Relaxed structures from a DFT study of cyclo[C(CH2CH3)CH2CH2CH2CH] adsorbed on Al/Ir-terminated IrAl(110)

They can include metastable forms and reference structures, such as a clean host or a free molecule. Learned potentials proposed many of the starting structures, and made any amorphous part.

A slab (Al32C7H12Ir32), relaxed in rev-vdW-DF2 with the first 32 atoms held:
83
Lattice="10.4141 0 0 -3.4714 9.8185 0 0 0 25" pbc="T T F"
Ir 0.868 1.227 6
Al 3.471 1.227 6
Ir 6.075 1.227 6
Al 8.678 1.227 6
Al 0 3.682 6
Ir 2.603 3.682 6
Al 5.207 3.682 6
Ir 7.81 3.682 6
Ir -0.868 6.136 6
Al 1.736 6.136 6
Ir 4.339 6.136 6
Al 6.943 6.136 6
Al -1.736 8.591 6
Ir 0.868 8.591 6
Al 3.471 8.591 6
Ir 6.075 8.591 6
Al 0 0 8.126
Ir 2.603 0 8.126
Al 5.207 0 8.126
Ir 7.81 0 8.126
Ir -0.868 2.455 8.126
Al 1.736 2.455 8.126
Ir 4.339 2.455 8.126
Al 6.943 2.455 8.126
Al -1.736 4.909 8.126
Ir 0.868 4.909 8.126
Al 3.471 4.909 8.126
Ir 6.075 4.909 8.126
Ir -2.603 7.364 8.126
Al 0 7.364 8.126
Ir 2.603 7.364 8.126
Al 5.207 7.364 8.126
Ir 0.865 1.228 10.19
Ir 6.068 1.232 10.201
Ir 2.611 3.675 10.198
Ir 7.767 3.712 10.232
Ir -0.87 6.139 10.197
Ir 4.384 6.106 10.229
Ir 0.87 8.589 10.189
Ir 6.077 8.59 10.196
Al 3.463 1.215 10.269
Al 8.678 1.228 10.272
Al 0 3.68 10.268
Al 5.211 3.685 10.32
Al 1.738 6.138 10.269
Al 6.942 6.136 10.329
Al -1.73 8.601 10.259
Al 3.472 8.591 10.268
Ir 7.808 0 12.281
Ir 4.314 2.413 12.287
Ir 9.541 2.456 12.268
Ir 0.871 4.907 12.276
Ir -2.565 7.422 12.28
Ir 2.62 7.361 12.264
Ir -0.875 9.805 12.281
Al 6.953 2.428 12.445
Al -1.703 4.913 12.423
Al 3.447 4.909 12.419
Al 5.219 7.401 12.436
Al 1.705 2.43 12.514
Ir 6.085 4.902 12.546
Al 0.038 7.375 12.529
Al 1.726 9.78 12.52
Al -0.001 0.027 12.552
H 4.494 2.674 14.458
C 5.41 5.426 14.614
C 6.645 4.695 14.747
H 7.994 6.369 14.67
H 5.432 6.509 14.799
H 3.282 4.763 14.912
H 6.873 2.487 15.027
H -1.61 4.827 15.014
C 7.893 5.42 15.231
C 4.3 4.663 15.332
C 4.805 3.22 15.391
C 6.329 3.36 15.433
H 4.389 2.639 16.226
H 4.238 5.086 16.354
H 6.656 3.442 16.485
C 7.866 5.755 16.729
H 6.949 6.304 16.992
H -1.69 6.398 16.977
H 7.928 4.861 17.366

A slab (Al32C7H12Ir32), relaxed in rev-vdW-DF2 with the first 32 atoms held:
83
Lattice="10.4141 0 0 -3.4714 9.8185 0 0 0 25" pbc="T T F"
Ir 0.868 1.227 6
Al 3.471 1.227 6
Ir 6.075 1.227 6
Al 8.678 1.227 6
Al 0 3.682 6
Ir 2.603 3.682 6
Al 5.207 3.682 6
Ir 7.81 3.682 6
Ir -0.868 6.136 6
Al 1.736 6.136 6
Ir 4.339 6.136 6
Al 6.943 6.136 6
Al -1.736 8.591 6
Ir 0.868 8.591 6
Al 3.471 8.591 6
Ir 6.075 8.591 6
Al 0 0 8.126
Ir 2.603 0 8.126
Al 5.207 0 8.126
Ir 7.81 0 8.126
Ir -0.868 2.455 8.126
Al 1.736 2.455 8.126
Ir 4.339 2.455 8.126
Al 6.943 2.455 8.126
Al -1.736 4.909 8.126
Ir 0.868 4.909 8.126
Al 3.471 4.909 8.126
Ir 6.075 4.909 8.126
Ir -2.603 7.364 8.126
Al 0 7.364 8.126
Ir 2.603 7.364 8.126
Al 5.207 7.364 8.126
Ir 0.867 1.23 10.19
Ir 6.072 1.229 10.197
Ir 2.605 3.68 10.196
Ir 7.767 3.713 10.232
Ir -0.875 6.142 10.201
Ir 4.382 6.105 10.229
Ir 0.87 8.59 10.189
Ir 6.084 8.586 10.198
Al 3.464 1.219 10.259
Al 8.68 1.228 10.268
Al -0.001 3.682 10.272
Al 5.207 3.683 10.329
Al 1.735 6.136 10.268
Al 6.941 6.132 10.32
Al -1.727 8.604 10.269
Al 3.471 8.588 10.269
Ir 2.614 0.012 12.281
Ir 4.297 2.399 12.28
Ir 9.543 2.459 12.268
Ir 0.866 4.912 12.281
Ir 2.611 7.35 12.264
Ir -2.573 7.401 12.287
Ir 4.343 9.816 12.276
Al 6.949 2.423 12.424
Al -1.708 4.909 12.445
Al 3.439 4.886 12.436
Al 5.199 7.387 12.419
Al 0.013 0.037 12.514
Ir 6.084 4.903 12.545
Al 0.032 7.386 12.52
Al 1.738 9.78 12.529
Al 1.709 2.447 12.551
H 7.648 7.152 14.455
C 5.364 5.366 14.614
H 5.34 2.617 14.673
C 6.467 4.448 14.747
H 4.351 4.982 14.799
H 5.274 7.593 14.912
H 7.065 2.37 15.018
H 8.623 4.974 15.023
C 6.201 3.03 15.233
C 5.71 6.668 15.331
C 7.62 5.194 15.431
C 7.239 6.676 15.389
H 7.648 7.263 16.223
H 5.292 6.583 16.354
H 7.654 4.858 16.483
C 5.875 2.946 16.731
H 5.556 1.924 16.981
H 5.051 3.629 16.992
H 6.737 3.188 17.367

A slab (Al32C7H12Ir32), relaxed in rev-vdW-DF2 with the first 32 atoms held:
83
Lattice="10.4141 0 0 -3.4714 9.8185 0 0 0 25" pbc="T T F"
Ir 0.868 1.227 6
Al 3.471 1.227 6
Ir 6.075 1.227 6
Al 8.678 1.227 6
Al 0 3.682 6
Ir 2.603 3.682 6
Al 5.207 3.682 6
Ir 7.81 3.682 6
Ir -0.868 6.136 6
Al 1.736 6.136 6
Ir 4.339 6.136 6
Al 6.943 6.136 6
Al -1.736 8.591 6
Ir 0.868 8.591 6
Al 3.471 8.591 6
Ir 6.075 8.591 6
Al 0 0 8.126
Ir 2.603 0 8.126
Al 5.207 0 8.126
Ir 7.81 0 8.126
Ir -0.868 2.455 8.126
Al 1.736 2.455 8.126
Ir 4.339 2.455 8.126
Al 6.943 2.455 8.126
Al -1.736 4.909 8.126
Ir 0.868 4.909 8.126
Al 3.471 4.909 8.126
Ir 6.075 4.909 8.126
Ir -2.603 7.364 8.126
Al 0 7.364 8.126
Ir 2.603 7.364 8.126
Al 5.207 7.364 8.126
Ir 0.874 1.222 10.197
Ir 6.031 1.258 10.232
Ir 2.649 3.652 10.232
Ir 7.806 3.686 10.198
Ir -0.866 6.135 10.188
Ir 4.344 6.134 10.199
Ir 0.859 8.596 10.201
Ir 6.071 8.592 10.188
Al 3.476 1.232 10.324
Al 8.677 1.226 10.268
Al 0.002 3.684 10.268
Al 5.204 3.678 10.329
Al 1.736 6.137 10.27
Al 6.947 6.145 10.261
Al -1.745 8.579 10.263
Al 3.469 8.591 10.27
Ir 7.799 0.002 12.265
Ir -0.868 2.455 12.275
Ir 0.883 4.906 12.265
Ir 6.099 4.958 12.287
Ir 2.6 7.365 12.283
Ir 7.805 7.357 12.275
Ir -0.9 9.776 12.284
Al 1.709 2.453 12.416
Al 6.971 2.461 12.422
Al 3.473 4.941 12.444
Al 1.741 9.789 12.448
Al -1.698 4.926 12.514
Al -0.008 7.327 12.522
Al 5.208 7.398 12.535
Al 6.904 9.797 12.509
Ir 4.351 2.438 12.566
H 2.616 0.255 14.42
H 6.118 4.73 14.616
H 7.108 2.305 14.742
C 3.731 2.937 14.651
C 4.912 2.117 14.78
H 3.813 4.012 14.844
H 1.56 2.426 14.898
H 1.495 9.702 15.024
C 2.56 2.238 15.334
C 6.234 2.658 15.331
C 2.955 0.762 15.366
C 4.48 0.79 15.428
C 6.317 4.16 15.552
H 7.324 4.452 15.886
H 2.489 0.193 16.183
H 6.393 2.16 16.305
H 5.587 4.501 16.303
H 2.508 2.638 16.366
H 4.798 0.842 16.487

A slab (Al32C7H12Ir32), relaxed in rev-vdW-DF2 with the first 32 atoms held:
83
Lattice="10.4141 0 0 -3.4714 9.8185 0 0 0 25" pbc="T T F"
Ir 0.868 1.227 6
Al 3.471 1.227 6
Ir 6.075 1.227 6
Al 8.678 1.227 6
Al 0 3.682 6
Ir 2.603 3.682 6
Al 5.207 3.682 6
Ir 7.81 3.682 6
Ir -0.868 6.136 6
Al 1.736 6.136 6
Ir 4.339 6.136 6
Al 6.943 6.136 6
Al -1.736 8.591 6
Ir 0.868 8.591 6
Al 3.471 8.591 6
Ir 6.075 8.591 6
Al 0 0 8.126
Ir 2.603 0 8.126
Al 5.207 0 8.126
Ir 7.81 0 8.126
Ir -0.868 2.455 8.126
Al 1.736 2.455 8.126
Ir 4.339 2.455 8.126
Al 6.943 2.455 8.126
Al -1.736 4.909 8.126
Ir 0.868 4.909 8.126
Al 3.471 4.909 8.126
Ir 6.075 4.909 8.126
Ir -2.603 7.364 8.126
Al 0 7.364 8.126
Ir 2.603 7.364 8.126
Al 5.207 7.364 8.126
Ir 0.861 1.232 10.202
Ir 6.073 1.227 10.189
Ir 2.559 3.712 10.236
Ir 7.82 3.674 10.197
Ir -0.821 6.105 10.23
Ir 4.338 6.139 10.195
Ir 0.872 8.589 10.196
Ir 6.076 8.589 10.189
Al 3.469 1.226 10.269
Al 8.671 1.214 10.268
Al 0.006 3.684 10.323
Al 5.206 3.679 10.265
Al 1.736 6.136 10.334
Al 6.947 6.139 10.264
Al -1.734 8.592 10.268
Al 3.477 8.598 10.261
Ir 2.604 0 12.282
Ir 4.332 2.449 12.263
Ir 9.523 2.41 12.288
Ir 6.083 4.91 12.267
Ir -2.587 7.359 12.261
Ir 2.645 7.418 12.288
Ir 4.333 9.803 12.281
Al 3.502 4.92 12.417
Al 8.659 4.908 12.413
Al 0.015 7.402 12.434
Al 1.743 2.422 12.456
Al 6.912 2.428 12.503
Al 5.244 7.374 12.536
Al 6.937 9.778 12.523
Al 5.208 0.023 12.555
Ir 0.882 4.894 12.562
H -0.764 2.686 14.454
C 0.12 5.438 14.584
H 4.194 4.162 14.833
C 1.357 4.725 14.797
H 2.776 6.369 14.791
H 0.13 6.522 14.765
H 8.395 4.776 14.851
H 1.589 2.526 15.155
C -1.008 4.685 15.291
C -0.5 3.248 15.393
C 2.53 5.485 15.41
C 1.017 3.405 15.501
C 3.783 4.67 15.721
H 4.577 5.322 16.115
H 9.466 2.675 16.216
H -1.092 5.131 16.302
H 2.145 5.895 16.367
H 3.58 3.888 16.468
H 1.291 3.537 16.567

A slab (Al32C7H12Ir32), relaxed in rev-vdW-DF2 with the first 32 atoms held:
83
Lattice="10.4141 0 0 -3.4714 9.8185 0 0 0 25" pbc="T T F"
Ir 0.868 1.227 6
Al 3.471 1.227 6
Ir 6.075 1.227 6
Al 8.678 1.227 6
Al 0 3.682 6
Ir 2.603 3.682 6
Al 5.207 3.682 6
Ir 7.81 3.682 6
Ir -0.868 6.136 6
Al 1.736 6.136 6
Ir 4.339 6.136 6
Al 6.943 6.136 6
Al -1.736 8.591 6
Ir 0.868 8.591 6
Al 3.471 8.591 6
Ir 6.075 8.591 6
Al 0 0 8.126
Ir 2.603 0 8.126
Al 5.207 0 8.126
Ir 7.81 0 8.126
Ir -0.868 2.455 8.126
Al 1.736 2.455 8.126
Ir 4.339 2.455 8.126
Al 6.943 2.455 8.126
Al -1.736 4.909 8.126
Ir 0.868 4.909 8.126
Al 3.471 4.909 8.126
Ir 6.075 4.909 8.126
Ir -2.603 7.364 8.126
Al 0 7.364 8.126
Ir 2.603 7.364 8.126
Al 5.207 7.364 8.126
Ir 0.877 1.219 10.197
Ir 6.03 1.259 10.236
Ir 2.65 3.651 10.23
Ir 7.809 3.684 10.196
Ir -0.867 6.135 10.189
Ir 4.344 6.135 10.196
Ir 0.862 8.597 10.201
Ir 6.073 8.591 10.189
Al 3.477 1.23 10.323
Al 8.677 1.225 10.266
Al 0.004 3.684 10.264
Al 5.207 3.682 10.332
Al 1.737 6.138 10.268
Al 6.948 6.144 10.261
Al -1.743 8.578 10.268
Al 3.47 8.591 10.269
Ir -0.86 2.455 12.268
Ir 0.883 4.904 12.261
Ir 6.115 4.964 12.288
Ir 2.604 7.366 12.282
Ir 7.806 7.351 12.281
Ir -0.89 9.774 12.288
Ir 4.332 9.813 12.263
Al 1.716 2.452 12.416
Al 6.971 2.463 12.421
Al 3.485 4.951 12.43
Al -1.699 4.921 12.534
Al -0.005 7.323 12.522
Al 1.744 9.789 12.456
Al 6.913 9.793 12.506
Ir 4.352 2.446 12.561
Al 5.21 7.389 12.553
H 2.775 0.205 14.472
C 3.563 2.983 14.577
H 3.531 4.068 14.749
H 7.709 1.921 14.832
C 4.826 2.319 14.795
H 6.165 4.027 14.78
H 1.449 2.247 14.862
H 5.138 0.133 15.161
C 2.465 2.197 15.296
C 3.024 0.78 15.405
C 5.961 3.137 15.405
C 4.536 0.991 15.508
C 7.254 2.39 15.721
H 8.002 3.08 16.139
H 2.6 0.198 16.235
H 2.374 2.649 16.303
H 5.556 3.531 16.36
H 7.087 1.584 16.451
H 4.809 1.137 16.572
